Relaxed structures: P3121 IrGe4(10-10) on Fm-3m MgO(100)

2 cells of IrGe4(10-10) on 10 of MgO(100), with [1-210] along [011]; the film is strained by −4.6% and −4.9% in the plane and +4.2% along its normal. The learned potential PET-MAD placed the film on the substrate, for up to three pairs of terminations. DFT then relaxed up to 6 Å on each side of the interface, with the rest of the substrate held and the rest of the film rigid, and the same atoms of each slab alone.

The interface (72 Ge, 18 Ir, 90 Mg and 90 O atoms), relaxed in r2SCAN+rVV10:
270
Lattice="5.9181 0 0 0 14.7953 0 0 0 50.4" pbc="T T F"
Mg 2.956 0 7.297
Mg 5.915 0 7.297
O 1.477 1.479 7.281
O 4.436 1.479 7.281
Mg 2.956 2.959 7.297
Mg 5.915 2.959 7.297
O 1.477 4.438 7.281
O 4.436 4.438 7.281
Mg 2.956 5.918 7.297
Mg 5.915 5.918 7.297
O 1.477 7.398 7.281
O 4.436 7.398 7.281
Mg 2.956 8.877 7.297
Mg 5.915 8.877 7.297
O 1.477 10.357 7.281
O 4.436 10.357 7.281
Mg 2.956 11.836 7.297
Mg 5.915 11.836 7.297
O 1.477 13.316 7.281
O 4.436 13.316 7.281
O 2.956 -0.001 9.404
O 5.915 -0.001 9.404
Mg 1.477 1.479 9.385
Mg 4.436 1.479 9.385
O 2.956 2.958 9.404
O 5.915 2.958 9.404
Mg 1.477 4.438 9.385
Mg 4.436 4.438 9.385
O 2.956 5.918 9.404
O 5.915 5.918 9.404
Mg 1.477 7.398 9.385
Mg 4.436 7.398 9.385
O 2.956 8.877 9.404
O 5.915 8.877 9.404
Mg 1.477 10.357 9.385
Mg 4.436 10.357 9.385
O 2.956 11.836 9.404
O 5.915 11.836 9.404
Mg 1.477 13.316 9.385
Mg 4.436 13.316 9.385
Mg 2.957 0 11.48
Mg 5.916 0 11.48
O 1.478 1.479 11.497
O 4.437 1.479 11.497
Mg 2.957 2.959 11.48
Mg 5.916 2.959 11.48
O 1.478 4.438 11.497
O 4.437 4.438 11.497
Mg 2.957 5.918 11.48
Mg 5.916 5.918 11.48
O 1.478 7.397 11.497
O 4.437 7.397 11.497
Mg 2.957 8.877 11.48
Mg 5.916 8.877 11.48
O 1.478 10.356 11.497
O 4.437 10.356 11.497
Mg 2.957 11.836 11.48
Mg 5.916 11.836 11.48
O 1.478 13.315 11.497
O 4.437 13.315 11.497
O 0 0 13.58
O 2.959 0 13.58
Mg 1.48 1.479 13.58
Mg 4.439 1.479 13.58
O 0 2.959 13.58
O 2.959 2.959 13.58
Mg 1.48 4.439 13.58
Mg 4.439 4.439 13.58
O 0 5.918 13.58
O 2.959 5.918 13.58
Mg 1.48 7.398 13.58
Mg 4.439 7.398 13.58
O 0 8.877 13.58
O 2.959 8.877 13.58
Mg 1.48 10.357 13.58
Mg 4.439 10.357 13.58
O 0 11.836 13.58
O 2.959 11.836 13.58
Mg 1.48 13.316 13.58
Mg 4.439 13.316 13.58
Mg 0 0 15.672
Mg 2.959 0 15.672
O 1.48 1.479 15.672
O 4.439 1.479 15.672
Mg 0 2.959 15.672
Mg 2.959 2.959 15.672
O 1.48 4.439 15.672
O 4.439 4.439 15.672
Mg 0 5.918 15.672
Mg 2.959 5.918 15.672
O 1.48 7.398 15.672
O 4.439 7.398 15.672
Mg 0 8.877 15.672
Mg 2.959 8.877 15.672
O 1.48 10.357 15.672
O 4.439 10.357 15.672
Mg 0 11.836 15.672
Mg 2.959 11.836 15.672
O 1.48 13.316 15.672
O 4.439 13.316 15.672
O 0 0 17.764
O 2.959 0 17.764
Mg 1.48 1.479 17.764
Mg 4.439 1.479 17.764
O 0 2.959 17.764
O 2.959 2.959 17.764
Mg 1.48 4.439 17.764
Mg 4.439 4.439 17.764
O 0 5.918 17.764
O 2.959 5.918 17.764
Mg 1.48 7.398 17.764
Mg 4.439 7.398 17.764
O 0 8.877 17.764
O 2.959 8.877 17.764
Mg 1.48 10.357 17.764
Mg 4.439 10.357 17.764
O 0 11.836 17.764
O 2.959 11.836 17.764
Mg 1.48 13.316 17.764
Mg 4.439 13.316 17.764
O 1.474 1.473 19.855
O 4.433 1.471 19.857
Mg 2.954 2.955 19.855
Mg 5.915 2.955 19.855
O 1.475 4.443 19.855
O 4.435 4.445 19.856
Mg 2.955 5.922 19.86
Mg 5.913 5.921 19.86
O 1.474 7.402 19.863
O 4.433 7.404 19.871
Mg 2.952 8.878 19.873
Mg 5.914 8.878 19.872
O 1.473 10.355 19.878
O 4.433 10.355 19.888
Mg 2.952 11.835 19.875
Mg 5.913 11.835 19.875
O 1.473 13.312 19.867
O 4.432 13.309 19.873
Mg 2.953 14.792 19.863
Mg 5.911 14.793 19.862
O 2.956 2.953 21.926
O 5.909 2.953 21.927
Mg 1.474 4.43 21.944
Mg 4.435 4.433 21.939
Mg 1.468 1.478 21.956
Mg 4.428 1.475 21.956
O 0.001 5.929 21.965
O 2.94 5.93 21.962
Mg 1.466 7.392 21.952
Mg 4.428 7.4 21.984
O 0.004 8.86 21.994
O 2.933 8.864 21.996
Mg 4.434 10.348 21.995
Mg 1.466 10.351 21.998
O 0.003 11.844 21.995
O 2.933 11.844 21.99
Mg 1.461 13.33 21.96
Mg 4.428 13.324 21.984
O 2.936 14.787 21.971
O 5.911 14.791 21.967
O 1.466 1.507 24.031
Mg 2.954 2.946 24.01
Mg 5.912 2.954 24.019
O 1.477 4.406 24.017
O 4.44 4.416 23.993
Mg 2.966 5.893 24.046
O 4.413 13.333 24.049
Mg 2.943 0.041 24.098
Mg 5.874 0.049 24.097
O 4.422 1.496 24.068
Mg 5.886 5.878 24.067
O 4.408 7.391 24.078
Mg 2.956 8.882 24.118
Mg 5.887 8.868 24.126
O 1.467 10.349 24.104
O 4.436 10.339 24.073
Mg 2.977 11.829 24.062
Mg 5.893 11.828 24.108
O 1.433 13.377 24.231
O 1.449 7.347 24.253
Ge 2.69 4.678 26.647
Ir 1.294 6.697 26.649
Ir 1.298 13.812 26.625
Ge 2.776 11.86 26.772
Ge 5.108 5.364 26.937
Ge 5.085 12.66 26.991
Ge 0.354 1.171 27.34
Ge 3.471 14.637 27.298
Ge 3.504 7.324 27.368
Ge 0.354 8.76 27.477
Ge 2.169 2.806 28.208
Ge 2.167 10.201 28.407
Ir 4.283 1.588 28.753
Ge 5.492 3.737 28.823
Ir 4.293 9.026 28.867
Ge 5.462 11.182 28.972
Ge 1.183 6.193 29.083
Ge 1.197 13.568 29.106
Ge 3.667 5.336 29.971
Ge 3.65 12.735 30.041
Ge 2.849 0.357 30.388
Ge 5.678 0.356 30.423
Ir 1.487 4.088 30.414
Ge 2.838 7.734 30.414
Ge 5.693 7.748 30.459
Ir 1.489 11.493 30.493
Ge 3.634 2.858 30.835
Ge 3.635 10.254 30.944
Ge 1.18 1.998 31.744
Ge 1.171 9.392 31.779
Ge 5.439 4.407 31.926
Ge 5.438 11.824 31.972
Ir 4.29 6.593 32.217
Ir 4.29 13.99 32.217
Ge 2.214 5.288 32.576
Ge 2.214 12.686 32.576
Ge 3.502 1.344 33.118
Ge 3.502 8.742 33.118
Ge 0.542 6.903 33.398
Ge 0.542 14.301 33.398
Ge 5.177 2.96 33.942
Ge 5.177 10.357 33.942
Ir 1.329 1.651 34.299
Ir 1.329 9.049 34.299
Ge 2.487 3.809 34.555
Ge 2.487 11.207 34.555
Ge 4.108 6.225 34.755
Ge 4.108 13.623 34.755
Ge 0.675 5.37 35.633
Ge 0.675 12.767 35.633
Ge 2.678 0.423 36.06
Ge 5.821 0.422 36.061
Ir 4.45 4.123 36.062
Ge 2.678 7.821 36.06
Ge 5.821 7.82 36.061
Ir 4.45 11.52 36.062
Ge 0.68 2.876 36.483
Ge 0.68 10.273 36.483
Ge 4.13 2.02 37.35
Ge 4.13 9.418 37.35
Ge 2.488 4.45 37.563
Ge 2.488 11.848 37.563
Ir 1.308 6.601 37.763
Ir 1.308 13.999 37.763
Ge 5.147 5.27 38.263
Ge 5.147 12.668 38.263
Ge 0.576 1.358 38.767
Ge 0.576 8.755 38.767
Ge 3.469 6.915 39.063
Ge 3.469 14.313 39.063
Ge 2.265 2.989 39.576
Ge 2.265 10.387 39.576
Ir 4.295 1.699 39.841
Ir 4.295 9.097 39.841
Ge 1.205 6.201 40.293
Ge 1.205 13.599 40.293
Ge 5.403 3.874 40.405
Ge 5.403 11.271 40.405
Ge 5.78 0.527 41.497
Ge 3.631 5.627 41.451
Ge 5.78 7.925 41.497
Ge 3.631 13.024 41.451
Ir 1.631 4.142 41.556
Ir 1.631 11.54 41.556
Ge 2.857 0.635 41.715
Ge 2.857 8.033 41.715
Ge 3.765 2.979 42.388
Ge 3.765 10.377 42.388
Ge 0.993 2.259 43.046
Ge 0.993 9.657 43.046

The strained slab of P3121 IrGe4(10-10) alone (72 Ge and 18 Ir atoms), relaxed in r2SCAN+rVV10:
90
Lattice="5.9181 0 0 0 14.7953 0 0 0 30.24" pbc="T T F"
Ge 2.564 4.605 6.798
Ge 2.564 12.003 6.798
Ir 1.059 6.489 7.222
Ir 1.059 13.887 7.222
Ge 4.926 5.219 7.285
Ge 4.926 12.616 7.286
Ge 3.278 7.198 7.789
Ge 3.278 14.595 7.789
Ge 0.22 1.244 7.858
Ge 0.22 8.642 7.857
Ge 2.085 2.883 8.576
Ge 2.085 10.281 8.575
Ir 4.111 1.572 9.215
Ge 5.405 3.654 9.2
Ir 4.111 8.97 9.215
Ge 5.405 11.051 9.199
Ge 0.987 6.154 9.589
Ge 0.987 13.552 9.59
Ge 3.519 5.339 10.334
Ge 3.519 12.737 10.334
Ge 2.678 0.323 10.818
Ir 1.342 4.067 10.848
Ge 2.678 7.72 10.818
Ir 1.342 11.465 10.848
Ge 5.508 0.352 10.872
Ge 5.508 7.75 10.872
Ge 3.474 2.848 11.257
Ge 3.474 10.246 11.257
Ge 1.023 1.986 12.172
Ge 1.023 9.384 12.172
Ge 5.266 4.38 12.317
Ge 5.266 11.777 12.317
Ir 4.128 6.564 12.615
Ir 4.128 13.962 12.615
Ge 2.051 5.259 12.974
Ge 2.051 12.657 12.974
Ge 3.34 1.315 13.516
Ge 3.34 8.713 13.516
Ge 0.38 6.874 13.796
Ge 0.38 14.272 13.796
Ge 5.015 2.931 14.34
Ge 5.015 10.329 14.34
Ir 1.167 1.623 14.697
Ir 1.167 9.02 14.697
Ge 2.325 3.78 14.953
Ge 2.325 11.178 14.953
Ge 3.945 6.196 15.153
Ge 3.945 13.594 15.153
Ge 0.513 5.341 16.031
Ge 0.513 12.738 16.031
Ge 2.515 0.394 16.458
Ge 5.659 0.393 16.459
Ir 4.287 4.094 16.46
Ge 2.515 7.792 16.458
Ge 5.659 7.791 16.459
Ir 4.287 11.492 16.46
Ge 0.518 2.847 16.881
Ge 0.518 10.244 16.881
Ge 3.967 1.992 17.748
Ge 3.967 9.389 17.748
Ge 2.326 4.422 17.961
Ge 2.326 11.819 17.961
Ir 1.146 6.573 18.16
Ir 1.146 13.97 18.16
Ge 4.984 5.241 18.661
Ge 4.984 12.639 18.661
Ge 0.414 1.329 19.165
Ge 0.414 8.727 19.165
Ge 3.307 6.887 19.461
Ge 3.307 14.284 19.461
Ge 2.103 2.961 19.974
Ge 2.103 10.358 19.974
Ir 4.133 1.67 20.239
Ir 4.133 9.068 20.239
Ge 1.042 6.172 20.691
Ge 1.042 13.57 20.691
Ge 5.241 3.845 20.803
Ge 5.241 11.243 20.803
Ge 3.469 5.598 21.849
Ge 3.469 12.996 21.849
Ge 5.618 0.499 21.895
Ge 5.618 7.896 21.895
Ir 1.469 4.113 21.954
Ir 1.469 11.511 21.954
Ge 2.695 0.607 22.113
Ge 2.695 8.004 22.113
Ge 3.602 2.951 22.786
Ge 3.602 10.348 22.786
Ge 0.831 2.231 23.444
Ge 0.831 9.629 23.444

The interface (72 Ge, 18 Ir, 90 Mg and 90 O atoms), relaxed in r2SCAN+rVV10:
270
Lattice="5.9181 0 0 0 14.7953 0 0 0 50.4" pbc="T T F"
Mg 2.956 0 7.546
Mg 5.915 0 7.546
O 1.477 1.479 7.53
O 4.436 1.479 7.53
Mg 2.956 2.959 7.546
Mg 5.915 2.959 7.546
O 1.477 4.438 7.53
O 4.436 4.438 7.53
Mg 2.956 5.918 7.546
Mg 5.915 5.918 7.546
O 1.477 7.398 7.53
O 4.436 7.398 7.53
Mg 2.956 8.877 7.546
Mg 5.915 8.877 7.546
O 1.477 10.357 7.53
O 4.436 10.357 7.53
Mg 2.956 11.836 7.546
Mg 5.915 11.836 7.546
O 1.477 13.316 7.53
O 4.436 13.316 7.53
Mg 1.477 1.479 9.634
Mg 4.436 1.479 9.634
Mg 1.477 4.438 9.634
Mg 4.436 4.438 9.634
Mg 1.477 7.398 9.634
Mg 4.436 7.398 9.634
Mg 1.477 10.357 9.634
Mg 4.436 10.357 9.634
Mg 1.477 13.316 9.634
Mg 4.436 13.316 9.634
O 2.956 -0.001 9.653
O 5.915 -0.001 9.653
O 2.956 2.958 9.653
O 5.915 2.958 9.653
O 2.956 5.918 9.653
O 5.915 5.918 9.653
O 2.956 8.877 9.653
O 5.915 8.877 9.653
O 2.956 11.836 9.653
O 5.915 11.836 9.653
Mg 2.957 0 11.728
Mg 5.916 0 11.728
O 1.478 1.479 11.746
O 4.437 1.479 11.746
Mg 2.957 2.959 11.728
Mg 5.916 2.959 11.728
O 1.478 4.438 11.746
O 4.437 4.438 11.746
Mg 2.957 5.918 11.728
Mg 5.916 5.918 11.728
O 1.478 7.397 11.746
O 4.437 7.397 11.746
Mg 2.957 8.877 11.728
Mg 5.916 8.877 11.728
O 1.478 10.356 11.746
O 4.437 10.356 11.746
Mg 2.957 11.836 11.728
Mg 5.916 11.836 11.728
O 1.478 13.315 11.746
O 4.437 13.315 11.746
O 0 0 13.828
O 2.959 0 13.828
Mg 1.48 1.479 13.828
Mg 4.439 1.479 13.828
O 0 2.959 13.828
O 2.959 2.959 13.828
Mg 1.48 4.439 13.828
Mg 4.439 4.439 13.828
O 0 5.918 13.828
O 2.959 5.918 13.828
Mg 1.48 7.398 13.828
Mg 4.439 7.398 13.828
O 0 8.877 13.828
O 2.959 8.877 13.828
Mg 1.48 10.357 13.828
Mg 4.439 10.357 13.828
O 0 11.836 13.828
O 2.959 11.836 13.828
Mg 1.48 13.316 13.828
Mg 4.439 13.316 13.828
Mg 0 0 15.921
Mg 2.959 0 15.921
O 1.48 1.479 15.921
O 4.439 1.479 15.921
Mg 0 2.959 15.921
Mg 2.959 2.959 15.921
O 1.48 4.439 15.921
O 4.439 4.439 15.921
Mg 0 5.918 15.921
Mg 2.959 5.918 15.921
O 1.48 7.398 15.921
O 4.439 7.398 15.921
Mg 0 8.877 15.921
Mg 2.959 8.877 15.921
O 1.48 10.357 15.921
O 4.439 10.357 15.921
Mg 0 11.836 15.921
Mg 2.959 11.836 15.921
O 1.48 13.316 15.921
O 4.439 13.316 15.921
O 0 0 18.013
O 2.959 0 18.013
Mg 1.48 1.479 18.013
Mg 4.439 1.479 18.013
O 0 2.959 18.013
O 2.959 2.959 18.013
Mg 1.48 4.439 18.013
Mg 4.439 4.439 18.013
O 0 5.918 18.013
O 2.959 5.918 18.013
Mg 1.48 7.398 18.013
Mg 4.439 7.398 18.013
O 0 8.877 18.013
O 2.959 8.877 18.013
Mg 1.48 10.357 18.013
Mg 4.439 10.357 18.013
O 0 11.836 18.013
O 2.959 11.836 18.013
Mg 1.48 13.316 18.013
Mg 4.439 13.316 18.013
O 1.476 1.481 20.128
O 4.436 1.481 20.113
Mg 2.955 2.963 20.117
Mg 5.918 2.963 20.116
O 1.477 4.428 20.123
O 4.437 4.429 20.119
Mg 2.958 5.919 20.114
Mg 5.915 5.919 20.114
O 1.478 7.391 20.103
O 4.436 7.392 20.103
Mg 2.957 8.876 20.107
Mg 5.916 8.877 20.107
O 1.478 10.361 20.101
O 4.437 10.36 20.1
Mg 2.959 11.837 20.111
Mg 5.915 11.836 20.109
O 1.477 13.329 20.118
O 4.437 13.328 20.113
Mg 2.955 14.793 20.113
Mg 5.917 14.793 20.114
O 2.97 0.02 22.239
O 5.896 0.018 22.249
Mg 1.469 1.479 22.241
Mg 4.437 1.479 22.17
Mg 4.438 4.448 22.235
Mg 1.474 4.455 22.225
O 2.955 5.914 22.206
O 5.915 5.915 22.206
Mg 1.474 7.399 22.204
Mg 4.435 7.396 22.205
O 2.955 8.874 22.184
O 5.914 8.875 22.182
Mg 1.477 10.361 22.199
Mg 4.435 10.361 22.197
O 2.958 11.846 22.192
O 5.914 11.845 22.191
Mg 1.471 13.3 22.216
Mg 4.439 13.307 22.225
O 2.972 2.941 22.25
O 5.897 2.942 22.251
O 1.467 1.476 24.321
Mg 2.917 3.033 24.343
O 4.439 4.437 24.336
O 1.478 4.466 24.31
Mg 2.961 5.941 24.326
Mg 5.909 5.944 24.343
O 1.469 7.411 24.307
O 4.43 7.401 24.29
Mg 2.953 8.893 24.272
Mg 5.898 8.895 24.267
O 1.477 10.36 24.265
O 4.441 10.358 24.27
Mg 2.96 11.808 24.323
Mg 5.916 11.812 24.313
O 1.478 13.287 24.306
O 4.43 13.315 24.321
Mg 2.907 14.714 24.304
Mg 0.037 3.025 24.359
Mg 0.029 14.717 24.383
O 4.427 1.482 24.635
Ge 4.193 1.287 26.593
Ge 1.361 8.448 26.927
Ge 1.676 1.052 27.127
Ge 3.82 8.753 27.151
Ge 0.99 3.392 27.697
Ge 3.807 3.448 27.805
Ge 1.672 5.815 27.807
Ge 0.802 10.725 27.772
Ge 3.661 11.126 27.757
Ir 5.599 14.506 27.798
Ir 5.455 7.088 27.877
Ge 1.734 13.124 27.973
Ge 5.281 5.025 29.107
Ge 5.286 12.464 29.142
Ge 3.475 14.678 29.122
Ge 3.315 7.163 29.19
Ir 2.438 9.535 29.445
Ir 2.428 2.114 29.499
Ge 0.381 0.838 29.843
Ge 0.377 8.245 29.824
Ge 1.629 4.232 30.422
Ge 1.651 11.684 30.378
Ge 4.616 2.474 30.57
Ge 4.603 9.879 30.589
Ge 3.309 13.305 31.214
Ge 3.273 5.856 31.264
Ir 5.379 4.593 31.601
Ir 5.39 11.994 31.61
Ge 0.596 6.783 31.847
Ge 0.603 14.174 31.861
Ge 2.285 1.784 32.035
Ge 2.275 9.181 32.018
Ge 4.729 0.923 32.915
Ge 4.729 8.321 32.915
Ge 0.813 3.375 33.342
Ge 3.957 3.374 33.343
Ir 2.586 7.074 33.344
Ge 0.813 10.772 33.342
Ge 3.957 10.771 33.343
Ir 2.586 14.472 33.344
Ge 4.734 5.827 33.765
Ge 4.734 13.225 33.765
Ge 2.249 4.968 34.639
Ge 2.249 12.366 34.639
Ge 0.622 7.385 34.846
Ge 0.622 14.782 34.846
Ir 5.385 2.146 35.1
Ir 5.385 9.544 35.1
Ge 3.308 0.842 35.458
Ge 3.308 8.24 35.458
Ge 4.597 4.296 36.001
Ge 4.597 11.693 36.001
Ge 1.637 2.457 36.28
Ge 1.637 9.855 36.28
Ge 0.354 5.911 36.825
Ge 0.354 13.309 36.825
Ir 2.424 4.603 37.181
Ir 2.424 12 37.181
Ge 3.582 6.761 37.437
Ge 3.582 14.158 37.437
Ge 5.23 1.779 37.616
Ge 5.23 9.177 37.616
Ge 1.78 0.903 38.475
Ge 1.78 8.301 38.475
Ge 0.95 3.435 38.924
Ge 3.815 3.412 38.9
Ir 5.549 7.112 38.933
Ge 0.95 10.833 38.924
Ge 3.815 10.81 38.9
Ir 5.549 14.509 38.933
Ge 1.807 5.834 39.454
Ge 1.807 13.232 39.454
Ge 5.225 5.029 40.198
Ge 5.225 12.426 40.198
Ir 2.395 2.193 40.512
Ir 2.395 9.59 40.512
Ge 3.671 0.108 40.575
Ge 3.671 7.506 40.575
Ge 0.37 0.929 41.218
Ge 0.37 8.327 41.218
Ge 4.419 2.572 41.903
Ge 1.587 4.024 41.872
Ge 4.419 9.97 41.903
Ge 1.587 11.421 41.872
Ir 5.292 4.712 42.573
Ge 3.23 5.961 42.56
Ir 5.292 12.11 42.573
Ge 3.23 13.359 42.56
Ge 0.823 6.593 43.003
Ge 0.823 13.991 43.003

The strained slab of P3121 IrGe4(10-10) alone (72 Ge and 18 Ir atoms), relaxed in r2SCAN+rVV10:
90
Lattice="5.9181 0 0 0 14.7953 0 0 0 30.24" pbc="T T F"
Ge 0.802 8.276 6.551
Ge 3.85 1.281 7.743
Ge 3.25 8.822 7.732
Ge 1.289 1.357 7.867
Ge 1.474 6.385 8.19
Ge 1.429 3.84 8.279
Ge 0.525 9.923 8.514
Ge 3.203 11.158 8.538
Ge 3.88 3.553 8.55
Ir 5.201 7.407 8.606
Ir 5.506 14.461 8.567
Ge 1.674 13.15 8.785
Ge 5.23 12.203 9.648
Ge 5.252 5.25 9.76
Ge 3.091 7.226 9.892
Ge 3.387 14.618 9.907
Ir 2.399 2.122 10.196
Ir 2.33 9.564 10.327
Ge 0.331 0.854 10.533
Ge 0.253 8.282 10.618
Ge 1.538 11.732 11.085
Ge 4.579 2.537 11.227
Ge 1.514 4.175 11.168
Ge 4.495 9.904 11.367
Ge 3.148 5.84 11.94
Ge 3.233 13.293 11.973
Ir 5.294 4.631 12.304
Ir 5.301 12.017 12.339
Ge 0.547 14.184 12.534
Ge 0.515 6.804 12.61
Ge 2.234 1.799 12.749
Ge 2.194 9.202 12.79
Ge 4.656 0.944 13.641
Ge 4.656 8.342 13.641
Ge 0.74 3.396 14.068
Ge 3.884 3.395 14.069
Ir 2.512 7.095 14.069
Ge 0.74 10.793 14.068
Ge 3.884 10.792 14.069
Ir 2.512 14.493 14.069
Ge 4.661 5.848 14.49
Ge 4.661 13.246 14.49
Ge 2.176 4.989 15.365
Ge 2.176 12.387 15.365
Ge 0.549 0.008 15.571
Ge 0.549 7.406 15.571
Ir 5.312 2.168 15.825
Ir 5.312 9.565 15.825
Ge 3.235 0.863 16.184
Ge 3.235 8.261 16.184
Ge 4.524 4.317 16.727
Ge 4.524 11.714 16.727
Ge 1.564 2.478 17.006
Ge 1.564 9.876 17.006
Ge 0.281 5.932 17.55
Ge 0.281 13.33 17.55
Ir 2.351 4.624 17.907
Ir 2.351 12.021 17.907
Ge 3.509 6.782 18.163
Ge 3.509 14.18 18.163
Ge 5.157 1.8 18.342
Ge 5.157 9.198 18.342
Ge 1.707 0.924 19.201
Ge 1.707 8.322 19.201
Ge 3.742 3.433 19.626
Ge 0.877 3.457 19.65
Ge 3.742 10.831 19.626
Ge 0.877 10.854 19.65
Ir 5.476 7.133 19.659
Ir 5.476 14.531 19.659
Ge 1.733 5.856 20.18
Ge 1.733 13.253 20.18
Ge 5.152 5.05 20.924
Ge 5.152 12.447 20.924
Ir 2.322 2.214 21.238
Ir 2.322 9.611 21.238
Ge 3.598 0.129 21.301
Ge 3.598 7.527 21.301
Ge 0.296 0.95 21.944
Ge 0.296 8.348 21.944
Ge 4.346 2.593 22.629
Ge 1.514 4.045 22.598
Ge 4.346 9.991 22.629
Ge 1.514 11.443 22.598
Ir 5.219 4.733 23.299
Ge 3.156 5.982 23.285
Ir 5.219 12.131 23.299
Ge 3.156 13.38 23.285
Ge 0.75 6.615 23.729
Ge 0.75 14.012 23.729
